Relaxed structures: GaSb/In0.5625Ga0.4375As on InAs0.8125P0.1875(110)

Each layer is strained to the substrate's lattice, and an alloy is one quasirandom cell.

Bulk GaSb, strained in its (110) plane (GaSb), relaxed in r2SCAN+rVV10:
{"group": "Imm2", "cell": {"a": 4.277, "b": 4.345, "c": 6.048}, "sites": [["Ga", "2a", 0, 0, 0.0012], ["Sb", "2b", 0, 0.5, 0.2488]]}

Bulk In0.5625Ga0.4375As, strained in its (110) plane (16 As, 7 Ga and 9 In atoms), relaxed in r2SCAN+rVV10:
32
Lattice="8.5532 0 0 0 12.096 0 0 0 8.2106" pbc="T T T"
As 2.244 4.552 0.926
As 6.399 10.508 0.927
In 4.306 0.016 0.993
In 8.507 0.041 0.985
As 6.308 4.445 1.027
Ga 4.312 5.967 0.99
In 8.519 5.981 0.985
As 2.136 10.628 1.03
As 8.437 1.644 3.078
In 2.185 3.022 3.093
Ga 6.355 3.023 3.096
As 4.281 7.349 3.079
As 0.01 7.552 3.088
In 2.201 9.027 3.105
In 6.364 9.012 3.102
As 4.383 1.5 3.168
As 6.32 4.469 5.131
As 2.252 10.724 5.133
Ga 4.315 0.045 5.174
In 8.519 0.04 5.169
As 2.236 4.577 5.229
Ga 4.314 5.974 5.165
In 8.52 5.977 5.167
As 6.304 10.602 5.234
As 4.281 1.613 7.104
As 0.005 1.755 7.181
Ga 6.368 3.041 7.168
Ga 2.197 3.059 7.166
As 4.383 7.465 7.182
As 8.444 7.667 7.167
In 2.189 9.034 7.162
Ga 6.362 9.036 7.165

A superlattice of the two layers (32 As, 46 Ga, 18 In and 32 Sb atoms), relaxed in r2SCAN:
128
Lattice="8.5532 0 0 0 12.096 0 0 0 33.8032" pbc="T T T"
Ga 4.291 0.125 1.017
Ga 8.534 0.136 1.015
Sb 2.14 4.597 1.045
Sb 6.409 4.555 1.042
Ga 4.296 6.125 0.982
Ga 8.528 6.137 1.018
Sb 6.407 10.64 1.041
Sb 2.138 10.714 1.14
Sb 4.279 1.599 3.216
Sb 8.545 1.585 3.232
Ga 2.131 3.125 3.239
Sb 4.276 7.636 3.178
Sb 8.55 7.626 3.213
Ga 6.417 9.17 3.233
Ga 6.417 3.122 3.258
Ga 2.133 9.169 3.268
Ga 0 0.087 5.403
Ga 4.273 0.09 5.383
Sb 2.137 4.621 5.411
Sb 6.413 4.63 5.419
Ga 0.001 6.15 5.396
Ga 4.272 6.154 5.377
Sb 2.138 10.654 5.441
Sb 6.412 10.658 5.412
Sb 4.275 1.592 7.555
Sb 8.55 1.597 7.568
Ga 2.139 3.121 7.582
Ga 6.409 3.123 7.59
Sb 4.274 7.633 7.573
Sb 8.551 7.643 7.569
Ga 2.14 9.163 7.612
Ga 6.408 9.164 7.587
Ga 4.277 0.1 9.726
Ga 8.55 0.098 9.736
Ga 8.549 6.136 9.73
Sb 2.137 4.613 9.76
Sb 6.413 4.608 9.778
Ga 4.277 6.14 9.758
Sb 2.138 10.671 9.772
Sb 6.412 10.667 9.757
Sb 4.275 1.593 11.896
Sb 8.551 1.583 11.913
Ga 2.135 3.115 11.937
Sb 4.276 7.65 11.931
Sb 8.551 7.649 11.887
Ga 2.135 9.174 11.946
Ga 6.414 9.176 11.939
Ga 6.415 3.116 11.967
Ga 8.552 6.151 14.042
Ga 0.001 0.096 14.089
Ga 4.274 0.091 14.054
Sb 2.139 4.629 14.1
Sb 6.413 4.629 14.141
Ga 4.276 6.155 14.107
Sb 2.143 10.649 14.137
Sb 6.409 10.656 14.13
Sb 0.001 1.647 16.222
Sb 4.277 1.609 16.199
Sb 8.55 7.631 16.206
Ga 2.161 3.158 16.299
Ga 2.157 9.134 16.321
Ga 6.396 9.129 16.304
Ga 6.394 3.151 16.351
Sb 4.281 7.554 16.352
As 2.236 4.494 18.359
In 8.532 5.908 18.417
As 2.139 10.496 18.353
As 6.409 10.454 18.357
In 4.294 12.006 18.418
In 8.529 12.016 18.42
As 6.311 4.42 18.474
Ga 4.289 5.896 18.47
As 8.442 1.559 20.48
In 2.187 2.925 20.496
Ga 6.353 2.932 20.496
As 4.278 7.272 20.535
As 0.008 7.481 20.51
In 2.203 8.936 20.471
In 6.36 8.924 20.508
As 4.379 1.408 20.582
As 6.322 4.375 22.536
As 2.249 10.639 22.501
As 2.236 4.486 22.63
Ga 4.315 5.879 22.597
In 8.52 5.889 22.582
As 6.305 10.518 22.637
Ga 4.314 12.053 22.591
In 8.518 12.053 22.577
As 4.28 1.521 24.524
In 2.186 8.951 24.539
As 0.008 1.661 24.596
Ga 6.371 2.947 24.57
Ga 2.196 2.973 24.571
As 4.382 7.381 24.596
As 8.445 7.577 24.586
Ga 6.364 8.95 24.568
As 2.245 4.466 26.54
As 6.403 10.421 26.542
As 6.313 4.359 26.63
Ga 4.315 5.877 26.604
In 8.523 5.899 26.624
As 2.138 10.535 26.628
In 4.307 12.024 26.631
In 8.512 12.05 26.617
As 8.443 1.56 28.712
In 2.189 2.938 28.703
Ga 6.36 2.936 28.691
As 4.284 7.254 28.687
As 0.014 7.453 28.746
In 2.205 8.932 28.702
In 6.369 8.916 28.706
As 4.387 1.417 28.809
As 6.326 4.369 30.723
As 2.251 10.644 30.717
Ga 4.318 5.877 30.769
In 8.524 5.88 30.838
As 6.316 10.519 30.823
Ga 4.318 12.046 30.817
In 8.523 12.039 30.795
As 2.239 4.475 30.851
Ga 6.384 2.923 32.736
As 4.379 7.46 32.711
As 4.281 1.502 32.776
As 0.004 1.612 32.844
Ga 2.177 2.936 32.775
As 8.453 7.587 32.84
In 2.179 8.979 32.753
Ga 6.376 8.98 32.76
